Relaxed structures: amorphous SiO2/HfO2 with an oxide layer of 75% Nb and 25% Ra

Each slab has the added oxide between SiO2 below and HfO2 above. Learned potentials melted, quenched and relaxed it. DFT then relaxed only its middle, for up to 12 steps.

A slab (Hf24Nb6O113Ra2Si24), relaxed in r2SCAN:
169
Lattice="10.5 0 0 0 10.5 0 0 0 30" pbc="T T F"
O 5.078 5.465 5.331
O 4.267 8.167 5.278
O 4.216 2.88 5.406
O 3.462 0.288 5.52
O 9.48 2.924 5.718
O 1.594 2.156 5.8
O 6.843 3.628 5.77
O 1.657 8.867 5.917
Si 5.261 3.991 6.031
Si 5.203 6.975 5.957
Si 3.259 9.254 6.028
Si 3.172 1.799 6.077
O 6.788 7.422 6.059
O 10.28 0.239 6.153
O 8.656 5.58 6.24
Si 0.085 1.847 6.349
Si 8.335 3.964 6.345
O 9.494 8.159 6.289
Si 0.212 9.227 6.64
Si 8.275 7.118 6.721
O 4.516 6.729 7.396
O 4.916 3.97 7.643
O 3.715 9.208 7.598
O 3.427 1.845 7.688
O 8.313 3.641 7.925
O 0.013 2.103 7.95
O 8.092 7.309 8.341
O 0.502 9.185 8.258
Si 3.869 7.798 8.396
Si 4.4 2.756 8.616
Si 9.313 2.744 8.819
O 2.362 7.375 8.824
O 5.733 1.923 9.011
Si 1.003 8.055 9.302
O 8.315 1.658 9.536
O 10.405 6.873 9.457
O 10.059 3.734 9.837
Si 8.837 7.176 9.79
O 4.744 7.829 9.766
O 3.619 3.249 9.928
Si 6.861 2.104 10.142
O 6.946 3.656 10.576
O 8.167 6.035 10.688
O 8.965 8.586 10.696
O 1.096 8.872 10.731
O 1.556 4.708 11.024
Si 4.778 7.096 11.221
O 6.303 1.177 11.342
Si 0.182 3.659 11.327
O 5.718 5.805 11.315
Si 3.04 2.916 11.387
Si 7.131 5.011 11.441
O 1.448 2.416 11.537
O 3.278 6.628 11.607
Si 10.249 8.884 11.671
O 3.594 1.457 11.912
O 9.575 2.42 11.863
Si 2.485 5.359 12.172
O 10.091 4.888 12.336
O 5.254 8.166 12.328
O 0.021 10.452 12.391
O 3.449 4.047 12.498
Nb 2.109 0.544 12.688
O 8.086 0.185 12.791
Si 9.374 1.169 12.83
O 10.36 7.785 12.809
Si 6.584 0.851 12.893
O 7.57 4.604 12.934
O 3.111 9.52 13.118
Si 4.626 9.02 13.542
O 1.728 5.729 13.554
O 5.571 10.339 13.645
O 6.711 2.201 13.76
Nb 10.261 6.068 13.795
O 1.875 1.317 14.204
O 9.314 1.873 14.277
Nb 8.077 3.404 14.492
O 8.7 6.978 14.616
O 9.691 4.545 14.836
O 4.485 8.183 14.909
O 6.783 5.149 15.331
O 0.785 6.913 15.622
Ra 2.043 4.048 15.768
Si 7.691 6.463 15.753
O 6.709 7.712 16.138
O 7.679 2.942 16.255
O 0.173 2.109 16.434
O 0.737 9.553 16.663
Nb 4.801 7.686 16.795
O 2.741 1.863 17.014
O 3.101 6.503 17.021
Nb 1.535 7.779 17.024
O 8.404 5.9 17.109
Nb 1.15 0.892 17.214
Hf 6.441 4.26 17.181
O 3.296 9.004 17.175
Ra 8.426 9.604 17.244
O 4.83 3.238 17.359
O 5.343 5.975 17.7
O 0.322 7.253 18.386
O 5.462 8.569 18.353
O 10.39 1.056 18.754
Hf 3.612 2.435 18.825
O 2.354 4.246 18.786
O 7.671 0.974 18.933
O 7.524 4.18 18.95
O 2.325 0.524 18.983
O 10.12 4.13 18.976
Hf 9.085 6.001 19.068
O 8.046 7.707 19.057
Hf 3.706 5.75 19.203
O 2.786 7.68 19.279
Hf 3.804 9.561 19.317
O 4.854 0.957 19.405
Hf 8.982 2.48 19.394
O 4.695 3.893 19.866
O 5.324 6.263 20.393
O 0.088 9.364 20.442
Hf 6.544 0.575 20.526
Hf 1.097 4.169 20.486
Hf 1.157 7.73 20.535
Hf 6.656 7.849 20.457
Hf 1.01 0.626 20.565
Hf 6.399 4.465 20.635
O 0.01 6.044 20.62
O 5.282 9.358 20.699
O 2.438 2.472 20.816
O 10.313 2.408 20.896
O 7.829 5.955 20.94
O 7.502 2.531 20.978
O 2.549 5.776 20.958
O 2.567 9.545 21.026
O 7.758 9.538 21.04
O 1.354 0.729 22.641
O 6.604 0.726 22.642
O 1.354 4.227 22.643
O 6.602 4.228 22.643
O 1.354 7.728 22.641
O 6.604 7.724 22.641
O 3.882 0.728 22.842
O 9.134 0.725 22.841
O 3.882 4.231 22.842
O 9.132 4.223 22.842
O 3.883 7.729 22.84
O 9.133 7.726 22.839
Hf 2.771 2.479 23.126
Hf 8.021 2.474 23.127
Hf 2.771 5.98 23.127
Hf 8.021 5.975 23.126
Hf 2.771 9.477 23.126
Hf 8.022 9.476 23.126
Hf 0.11 0.724 24.229
Hf 5.357 0.727 24.229
Hf 0.108 4.223 24.229
Hf 5.356 4.228 24.23
Hf 0.107 7.724 24.228
Hf 5.359 7.726 24.228
O 1.405 2.475 24.599
O 6.652 2.476 24.598
O 1.405 5.978 24.6
O 6.656 5.979 24.601
O 1.405 9.476 24.599
O 6.654 9.479 24.598
O 4.211 2.48 24.654
O 9.464 2.473 24.654
O 4.214 5.98 24.653
O 9.465 5.974 24.651
O 4.213 9.477 24.653
O 9.464 9.474 24.653

A slab (Hf24Nb6O113Ra2Si24), relaxed in r2SCAN:
169
Lattice="10.5 0 0 0 10.5 0 0 0 30" pbc="T T F"
O 6.141 0.869 5.296
O 4.824 8.987 5.417
O 6.362 3.542 5.522
O 5.346 5.989 5.474
O 8.602 1.873 5.583
O 3.577 0.885 5.916
Si 7.016 2.098 5.923
Si 4.957 0.007 6.024
O 10.083 3.88 6.046
O 0.947 1.643 6.057
O 9.335 6.486 6.107
Si 5.143 7.518 6.084
O 1.465 5.712 6.15
Si 9.977 2.309 6.392
Si 5.979 4.816 6.452
Si 10.425 5.354 6.602
O 6.708 7.78 6.564
Si 2.174 0.802 6.737
O 1.809 9.721 6.708
O 3.753 7.246 6.947
Si 7.979 6.825 6.982
O 7.331 5.355 7.171
Si 2.366 6.455 7.301
O 6.782 2.084 7.535
O 5.356 10.391 7.622
O 5.014 4.557 7.733
O 1.222 7.476 7.846
O 9.706 1.882 7.938
Si 1.21 9.049 8.056
O 10.347 5.186 8.217
O 2.41 1.189 8.333
O 8.545 7.534 8.302
O 10.334 9.829 8.331
Si 6.513 0.741 8.393
O 2.702 5.34 8.428
O 7.905 10.429 8.411
Si 9.359 0.531 8.772
Si 4.13 4.897 9.049
O 2.377 9.23 9.162
Si 2.485 0.25 9.707
Si 0.085 5.572 9.793
O 4.751 6.194 9.838
Si 8.884 7.697 9.826
O 6.144 0.669 9.956
O 3.676 3.692 10.026
O 10.371 7.23 10.05
O 9.458 1.052 10.292
O 1.504 5.218 10.389
O 1.188 2.71 10.546
O 3.751 0.604 10.566
O 1.253 0.22 10.742
Si 2.266 3.854 10.855
O 9.507 5.043 10.888
O 4.948 8.766 10.895
O 7.95 8.153 10.975
Si 5.138 10.424 11.033
Si 0.309 1.455 11.148
Si 4.72 7.149 11.197
O 6.062 6.67 11.999
O 3.327 6.792 11.975
O 2.619 4.212 12.382
O 5.48 0.44 12.494
Si 9.763 5.345 12.539
Si 7.391 7.465 12.499
O 0.064 1.66 12.669
O 0.746 6.039 12.802
Si 2.385 5.771 12.876
O 8.646 6.494 12.895
O 9.515 4.029 13.366
O 7.907 1.45 13.633
O 7.103 8.522 13.607
Nb 9.405 2.19 14.186
Nb 5.806 1.275 14.25
O 2.929 5.864 14.368
O 6.038 2.997 14.592
O 4.032 1.184 14.991
O 4.029 8.346 14.988
O 10.444 0.783 15.103
O 6.568 10.443 15.356
Nb 5.808 8.649 15.465
O 1.049 4.766 15.8
Si 2.572 5.284 15.847
O 9.07 3.013 15.892
O 6.728 7.13 15.892
Ra 9.32 7.815 15.94
O 3.577 4.064 16.244
O 1.158 9.132 16.336
Hf 3.546 2.082 16.683
Nb 0.607 0.367 16.83
O 1.438 2.214 16.814
Ra 6.471 4.583 16.763
Hf 3.14 8.617 16.838
O 2.61 6.536 16.896
Hf 10.432 3.815 17.12
O 5.109 9.029 17.162
O 5.492 1.709 17.312
O 9.2 5.497 17.298
O 9.329 0.176 17.408
O 2.767 0.212 17.46
O 8.201 7.736 18.706
O 10.279 2.554 18.782
O 0.604 4.906 18.82
O 3.171 8.058 18.788
O 3.791 2.344 18.946
O 7.433 2.421 19.02
O 3.907 5.162 18.999
O 0.396 7.449 19.011
O 0.668 0.026 19.05
Nb 5.768 1.259 19.105
O 7.469 5.277 19.202
Nb 9.174 6.11 19.17
Hf 2.225 6.166 19.206
Hf 9.043 0.955 19.327
O 7.103 10.385 19.403
Hf 2.51 0.747 19.565
O 4.448 10.405 19.749
Hf 7.607 8.599 20.411
Hf 0.431 3.548 20.526
Hf 3.976 3.833 20.498
Hf 0.48 8.803 20.496
Hf 7.395 3.796 20.605
Hf 3.917 8.602 20.562
O 9.25 9.886 20.622
O 9.313 4.779 20.711
O 5.653 2.152 20.846
O 2.133 4.713 20.78
O 2.033 2.133 20.922
O 5.754 7.833 20.87
O 2.242 9.832 20.924
O 9.22 2.159 21.028
O 5.687 4.67 21.001
O 2.253 7.319 20.983
O 9.198 7.362 20.992
O 0.448 3.3 22.646
O 3.942 3.303 22.645
O 7.45 3.3 22.643
O 0.447 8.55 22.641
O 3.942 8.552 22.641
O 7.449 8.55 22.639
O 0.451 0.773 22.836
O 3.95 0.777 22.835
O 7.451 0.775 22.837
O 0.452 6.022 22.837
O 3.949 6.026 22.836
O 7.452 6.024 22.831
Hf 2.199 1.894 23.129
Hf 5.701 1.892 23.127
Hf 9.202 1.892 23.129
Hf 2.2 7.143 23.128
Hf 5.702 7.142 23.122
Hf 9.202 7.141 23.124
Hf 0.451 4.557 24.23
Hf 3.95 4.559 24.228
Hf 7.452 4.558 24.224
Hf 0.45 9.805 24.226
Hf 3.949 9.809 24.226
Hf 7.451 9.804 24.224
O 2.199 3.267 24.601
O 5.699 3.268 24.595
O 9.201 3.264 24.599
O 2.198 8.516 24.597
O 5.7 8.516 24.59
O 9.2 8.513 24.594
O 2.201 0.458 24.655
O 5.7 0.456 24.654
O 9.201 0.455 24.656
O 2.203 5.709 24.657
O 5.703 5.708 24.651
O 9.199 5.707 24.653

A slab (Hf24Nb6O113Ra2Si24), relaxed in r2SCAN:
169
Lattice="10.5 0 0 0 10.5 0 0 0 30" pbc="T T F"
O 1.266 4.502 5.384
O 0.423 7.21 5.493
O 9.204 5.132 5.561
O 2.024 1.841 5.71
O 6.231 4.824 5.749
O 7.524 7.031 5.818
O 1.295 9.807 5.777
Si 0.225 5.643 5.949
O 9.134 9.117 5.932
O 6.347 9.361 5.899
O 3.734 3.728 6.093
Si 2.143 3.384 6.213
Si 7.704 5.474 6.156
Si 0.193 8.676 6.217
O 3.873 10.435 6.301
Si 2.305 0.413 6.443
Si 7.675 8.526 6.379
Si 4.957 4.532 6.778
Si 5.14 9.681 6.974
O 4.251 5.845 7.416
O 0.579 5.734 7.542
O 7.866 5.01 7.704
O 4.654 8.32 7.713
O 1.551 3.405 7.755
O 0.396 8.59 7.809
O 2.048 0.667 8.027
O 5.615 3.677 7.994
O 7.579 8.41 8.005
O 5.914 10.472 8.176
O 7.849 2.363 8.443
Si 7.139 3.821 8.523
Si 4.088 7.032 8.503
Si 1.022 4.642 8.667
O 2.556 7.418 8.854
Si 7.001 9.549 8.999
O 8.41 10.383 8.956
Si 1.189 8.236 9.157
O 10.396 1.452 9.329
Si 1.324 0.673 9.445
Si 8.768 1.371 9.367
O 10.151 4.353 9.544
O 2.231 4.968 9.715
O 4.56 6.381 9.909
O 1.27 9.636 9.952
O 7.416 4.216 10.062
O 0.338 7.286 10.117
O 2.309 1.339 10.539
Si 8.897 4.655 10.566
O 6.566 9.613 10.573
Si 3.47 5.408 10.718
O 8.302 1.526 10.925
O 8.676 6.216 10.879
O 4.282 4.076 11.156
Si 9.9 7.127 11.402
O 9.224 3.816 11.926
Nb 6.672 0.498 12.011
O 5.748 2.129 12.037
O 2.979 6.179 12.04
Si 2.203 1.186 12.152
O 9.396 8.427 12.22
O 0.609 1.495 12.402
Si 4.519 3.178 12.489
O 0.129 6.3 12.586
Nb 9.394 2.101 12.676
O 3.255 2.205 12.758
O 2.495 10.27 12.843
O 8.092 0.724 13.182
O 5.682 10.175 13.323
Hf 1.831 6.053 13.672
O 4.704 4.022 13.837
O 1.935 4.134 14.038
O 1.521 8.188 13.991
Nb 9.783 7.837 14.091
Si 2.367 9.542 14.304
O 9.501 2.555 14.425
O 8.396 6.748 14.564
Ra 5.622 6.799 14.706
O 3.904 9.25 14.839
O 9.301 9.301 14.963
Si 5.308 10.147 14.981
O 3.075 6.108 15.312
O 0.264 6.414 15.316
Nb 3.245 3.952 15.433
O 1.533 10.454 15.354
O 5.104 1.061 15.632
O 6.538 9.324 15.63
Si 8.915 2.511 15.984
O 7.99 3.839 16
O 2.884 2.309 16.139
O 8.074 1.152 16.193
O 4.952 3.955 16.567
Hf 9.032 5.999 16.591
O 6.896 6.028 16.729
Nb 8.202 9.81 16.784
O 10.173 2.579 16.943
O 1.942 4.464 16.862
Si 1.176 10.059 16.921
Hf 1.722 6.576 17.019
O 1.827 8.586 17.095
O 8.374 7.848 17.286
O 10.075 9.997 17.261
Hf 4.57 1.86 17.46
Nb 6.694 4.34 17.601
O 5.157 7.659 17.712
O 10.497 6.368 17.939
O 1.701 0.669 17.963
Hf 1.343 2.863 17.983
O 8.602 4.785 18.182
O 4.732 0.202 18.502
O 6.169 2.683 18.532
O 7.516 9.992 18.472
O 2.853 6.347 18.599
Hf 6.88 7.312 18.703
O 3.164 2.478 18.772
O 6.198 5.326 19.101
Hf 3.961 7.996 19.265
O 0.936 4.082 19.494
O 2.556 9.271 19.783
Hf 2.725 0.713 20.006
O 5.875 8.577 20.006
Hf 6.115 0.111 20.102
Hf 9.64 5.288 20.072
Ra 10.264 9.095 20.077
O 8.36 6.915 20.153
Hf 2.739 5.131 20.304
O 1.005 1.261 20.644
Hf 6.278 3.494 20.625
O 4.322 4.017 20.563
O 8.094 4.151 20.641
O 7.384 1.513 20.674
O 0.834 6.4 20.735
O 4.08 6.684 20.731
O 4.556 1.238 20.788
O 2.629 0.003 22.344
O 6.135 0 22.349
O 9.625 0.003 22.347
O 6.137 5.249 22.347
O 2.634 5.257 22.344
O 9.633 5.253 22.344
O 2.634 2.528 22.545
O 9.632 2.528 22.548
O 2.632 7.78 22.529
O 6.131 7.774 22.537
O 9.629 7.777 22.534
O 6.134 2.525 22.552
Hf 0.881 1.413 22.833
Hf 4.382 1.413 22.84
Hf 7.883 1.411 22.84
Hf 0.88 6.663 22.822
Hf 4.38 6.661 22.827
Hf 7.881 6.658 22.827
Hf 2.634 3.999 23.93
Hf 6.136 3.996 23.934
Hf 9.636 3.999 23.932
Hf 2.63 9.244 23.923
Hf 6.132 9.241 23.927
Hf 9.63 9.242 23.926
O 0.877 0.033 24.298
O 4.377 0.032 24.302
O 7.879 0.03 24.307
O 0.883 5.288 24.295
O 4.381 5.287 24.299
O 7.886 5.286 24.302
O 0.882 8.092 24.349
O 0.885 2.848 24.361
O 4.383 2.847 24.366
O 7.885 2.845 24.368
O 4.378 8.092 24.353
O 7.881 8.09 24.354

A slab (Hf24Nb6O113Ra2Si24), relaxed in r2SCAN:
169
Lattice="10.5 0 0 0 10.5 0 0 0 30" pbc="T T F"
O 4.432 2.27 5.278
O 1.666 3.479 5.394
O 6.175 0.134 5.563
O 9.395 3.806 5.622
O 7.003 2.709 5.695
O 8.606 9.774 5.946
Si 5.783 1.675 6.005
Si 3.135 2.977 6.011
O 7.207 5.324 6.237
O 6.801 7.912 6.219
Si 0.353 3.848 6.346
Si 7.929 3.869 6.348
O 0.163 8.031 6.269
Si 7.053 9.508 6.389
O 0.58 0.2 6.503
O 3.737 4.37 6.576
O 2.503 6.864 6.722
Si 10.016 9.482 6.686
O 2.725 1.775 7.016
O 0.433 5.36 6.963
Si 6.63 6.561 7.124
Si 0.928 6.899 7.175
Si 3.577 5.791 7.321
O 5.041 6.431 7.413
Si 1.262 1.297 7.506
O 0.365 2.667 7.493
O 5.627 1.62 7.639
O 8.175 3.65 7.935
O 6.676 9.743 7.962
O 9.646 9.429 8.254
O 7.392 6.573 8.569
Si 6.426 0.661 8.697
O 0.65 7.372 8.731
O 2.892 5.455 8.753
O 1.536 0.612 8.934
O 7.923 1.244 8.959
Si 8.046 2.846 9.315
Si 10.281 8.518 9.433
O 5.544 0.315 9.988
O 6.706 3.422 10.027
Si 2.921 4.445 10.009
O 4.213 3.48 10.097
Si 7.856 6.916 10.109
O 1.607 3.453 10.171
O 9.017 8.005 10.233
Si 1.551 0.087 10.434
O 9.206 3.074 10.425
O 8.499 5.519 10.537
O 0.811 9.169 10.473
O 5.215 5.688 10.789
O 3.081 0.041 10.882
Si 5.506 4.082 10.867
O 4.576 8.444 11.027
Si 4.595 10.062 11.056
O 6.861 7.446 11.267
Si 9.121 4.367 11.418
O 0.691 0.975 11.47
O 2.662 5.058 11.548
Si 1.442 3.977 11.732
Si 5.314 7.107 11.659
O 0.073 4.748 11.985
O 5.708 3.646 12.422
O 5.126 0.208 12.466
O 8.259 4.173 12.743
O 1.621 2.859 12.916
Si 0.983 1.305 13.005
O 4.847 6.908 13.169
Si 6.962 3.608 13.482
O 2.212 0.408 13.6
O 7.266 2.066 13.916
O 10.261 1.236 14.009
Nb 5.589 0.868 14.147
O 2.779 8.319 14.396
O 8.624 7.533 14.55
O 6.736 4.475 14.828
Si 2.743 9.888 14.768
O 6.938 10.272 14.751
O 4.811 2.437 14.871
Nb 4.214 7.191 15.145
O 4.272 10.325 15.1
O 9.731 3.371 15.413
O 5.955 7.743 15.373
Nb 7.673 8.647 15.492
O 4.021 5.324 15.571
Nb 9.094 1.711 15.655
Ra 1.946 2.902 15.723
O 9.27 9.992 15.868
O 1.807 10.243 16.04
Hf 5.329 3.932 16.17
Ra 8.838 5.544 16.438
O 7.623 1.979 16.788
O 3.75 7.705 16.896
O 0.261 7.846 17.018
Nb 0.234 9.655 17.008
O 10.457 1.478 17.058
O 7.75 8.041 17.262
O 3.989 2.874 17.369
O 6.412 4.156 17.799
O 9.158 3.869 18.685
O 1.899 9.055 18.742
O 9.745 9.542 18.667
Hf 7.295 2.581 18.833
O 1.891 3.672 18.803
O 5.47 9.076 18.822
O 2.044 1.21 18.892
O 5.434 6.511 18.906
Hf 3.711 7.829 18.95
O 5.44 1.551 19.025
O 1.98 6.497 18.964
O 8.918 1.413 19.138
Nb 3.555 2.393 19.112
O 8.998 6.666 19.068
Hf 7.054 7.751 19.109
Hf 0.177 2.483 19.188
Hf 0.316 7.722 19.29
O 3.914 3.901 20.259
O 7.167 3.959 20.386
Hf 1.991 5.085 20.38
Hf 8.996 5.082 20.383
Hf 5.527 5.215 20.446
O 7.407 9.206 20.416
Hf 1.994 10.264 20.434
Hf 5.528 10.443 20.369
Hf 9.041 10.416 20.456
O 3.72 9.192 20.555
O 0.213 3.909 20.672
O 0.311 1.201 20.837
O 3.718 1.212 20.836
O 0.292 9.092 20.823
O 7.202 1.166 20.896
O 0.287 6.378 20.881
O 3.738 6.402 20.855
O 7.187 6.47 20.867
O 2 0.034 22.532
O 5.501 0.037 22.532
O 9.007 0.033 22.532
O 1.999 5.283 22.533
O 5.498 5.286 22.531
O 9.007 5.285 22.532
O 1.999 2.562 22.728
O 5.496 2.564 22.725
O 8.997 2.562 22.73
O 1.996 7.811 22.731
O 5.495 7.813 22.728
O 8.993 7.811 22.73
Hf 0.248 1.448 23.015
Hf 3.747 1.45 23.015
Hf 7.246 1.452 23.016
Hf 0.245 6.699 23.018
Hf 3.745 6.701 23.017
Hf 7.244 6.7 23.018
Hf 1.999 4.035 24.117
Hf 5.496 4.036 24.115
Hf 9 4.035 24.116
Hf 1.997 9.286 24.117
Hf 5.496 9.286 24.117
Hf 8.997 9.285 24.117
O 0.248 0.079 24.49
O 3.746 0.081 24.488
O 7.248 0.08 24.486
O 0.248 2.889 24.539
O 3.749 2.889 24.541
O 7.245 2.89 24.541
O 0.249 5.33 24.492
O 3.746 5.331 24.49
O 7.248 5.329 24.487
O 0.244 8.139 24.542
O 3.747 8.141 24.542
O 7.242 8.139 24.544

A slab (Hf24Nb6O113Ra2Si24), relaxed in r2SCAN:
169
Lattice="10.5 0 0 0 10.5 0 0 0 30" pbc="T T F"
O 7.487 4.775 5.265
O 4.785 4.361 5.374
O 6.222 2.207 5.537
O 2.153 3.563 5.734
O 9.976 4.324 5.698
O 9.567 6.902 5.73
Si 6.265 3.812 5.823
O 1.538 8.068 5.95
O 0.274 1.742 6.024
Si 8.825 5.439 6.027
O 9.984 9.557 6.119
O 6.051 10.086 6.097
O 8.296 1.01 6.19
Si 0.625 3.317 6.268
Si 3.409 4.463 6.257
O 2.889 5.972 6.278
O 4.306 8.141 6.354
Si 6.728 1.001 6.521
Si 10.488 8.053 6.468
Si 9.77 0.587 6.611
Si 2.859 7.511 6.718
Si 5.507 8.925 7.1
O 6.395 3.799 7.443
O 8.242 5.737 7.514
O 6.797 7.999 7.538
O 0.604 3.731 7.822
O 3.838 4.085 7.791
O 6.477 1.127 8.148
O 0.049 7.833 8.119
O 9.853 0.628 8.218
Si 7.15 6.618 8.331
O 2.609 7.785 8.302
O 4.895 9.647 8.418
Si 5.287 4.387 8.453
O 5.663 5.964 8.519
Si 1.274 7.331 9.121
Si 5.444 0.435 9.155
Si 0.251 4.27 9.324
O 4.154 1.382 9.396
O 1.14 5.705 9.408
Si 10.118 1.236 9.731
O 7.762 6.875 9.78
O 5.269 3.672 9.929
O 0.207 2.737 9.957
O 9.345 4.809 9.955
O 0.703 0.243 10.398
O 6.278 0.045 10.465
Si 4.176 2.577 10.479
O 1.467 8.224 10.472
O 8.702 1.17 10.556
O 2.784 3.352 10.755
Si 8.463 5.848 10.822
O 8.488 9.141 11.091
Si 7.712 0.062 11.19
Si 1.313 9.6 11.343
O 7.269 5.083 11.601
O 9.391 6.789 11.798
O 4.516 1.766 11.874
O 2.607 10.288 12.102
Si 9.328 8.35 12.233
Si 2.558 3.786 12.338
O 1.177 4.649 12.384
O 0.24 9.123 12.471
O 3.965 4.537 12.728
O 7.344 0.251 12.768
Si 3.371 1.06 12.826
Nb 5.87 5.136 12.935
O 2.365 2.327 13.127
O 5.959 6.846 13.428
O 8.549 8.553 13.648
Si 0.525 5.18 13.821
Si 7.558 9.788 14.049
O 9.499 4.815 14.145
O 4.034 0.592 14.238
O 0.938 6.703 14.237
O 6.666 4.315 14.296
O 1.593 4.458 14.841
O 6.239 9.226 14.793
O 4.241 6.284 15.094
O 8.316 0.15 15.173
O 7.602 6.742 15.518
Nb 2.421 6.171 15.631
Nb 5.735 7.351 15.588
Nb 8.233 4.91 15.792
O 8.701 2.831 16.043
Nb 4.577 10.486 15.998
O 4.306 8.733 16.159
Ra 9.902 8.197 16.382
Ra 1.188 2.61 16.521
O 1.921 7.612 16.509
Nb 8.174 1.262 16.746
O 3.192 0.602 17.023
O 6.221 0.579 16.957
O 6.847 4.616 16.971
O 9.61 5.37 16.962
O 2.689 5.035 17.117
O 9.809 0.493 17.211
O 5.731 6.926 17.367
O 7.961 1.626 18.699
Hf 6.485 5.516 18.817
O 8.216 6.83 18.799
O 0.978 6.693 18.928
O 1.142 1.472 18.981
O 4.604 1.644 19.003
O 0.974 4.128 18.954
O 1.037 9.48 18.966
O 4.621 9.587 18.98
O 8.095 9.611 18.981
O 8.138 4.29 19.079
O 4.595 4.628 19.066
Hf 2.625 5.407 19.089
Hf 9.797 5.545 19.249
Hf 9.913 0.265 19.312
Hf 2.9 0.399 19.273
Hf 6.267 0.384 19.28
O 3.048 7.079 20.225
O 6.177 7.076 20.248
Hf 1.091 8.119 20.423
Hf 8.059 8.142 20.393
Hf 1.07 2.867 20.532
Hf 8.052 2.957 20.526
Hf 4.622 3.075 20.466
Hf 4.613 8.294 20.52
O 2.87 1.812 20.749
O 6.373 1.783 20.732
O 9.763 1.764 20.66
O 9.798 7.033 20.724
O 2.756 4.317 20.886
O 6.364 4.319 20.912
O 9.85 9.519 20.933
O 2.819 9.572 20.919
O 6.35 9.578 20.938
O 9.861 4.301 20.965
O 1.085 3.165 22.599
O 4.587 3.162 22.597
O 8.082 3.164 22.596
O 1.089 8.415 22.603
O 4.582 8.413 22.596
O 8.084 8.412 22.599
O 1.084 0.442 22.795
O 4.582 0.441 22.796
O 8.084 0.44 22.793
O 1.085 5.693 22.793
O 4.585 5.69 22.791
O 8.085 5.692 22.794
Hf 2.834 4.578 23.079
Hf 6.334 4.578 23.08
Hf 9.834 4.58 23.081
Hf 2.833 9.828 23.085
Hf 6.332 9.828 23.081
Hf 9.834 9.829 23.084
Hf 1.084 1.915 24.183
Hf 4.584 1.915 24.184
Hf 8.083 1.916 24.181
Hf 1.086 7.164 24.185
Hf 4.585 7.165 24.181
Hf 8.085 7.165 24.184
O 2.832 0.769 24.61
O 6.334 0.77 24.606
O 9.833 0.77 24.608
O 2.835 3.21 24.555
O 6.334 3.212 24.557
O 9.831 3.212 24.555
O 2.836 6.017 24.606
O 6.335 6.019 24.605
O 9.835 6.019 24.608
O 2.837 8.46 24.561
O 6.332 8.461 24.556
O 9.833 8.461 24.559
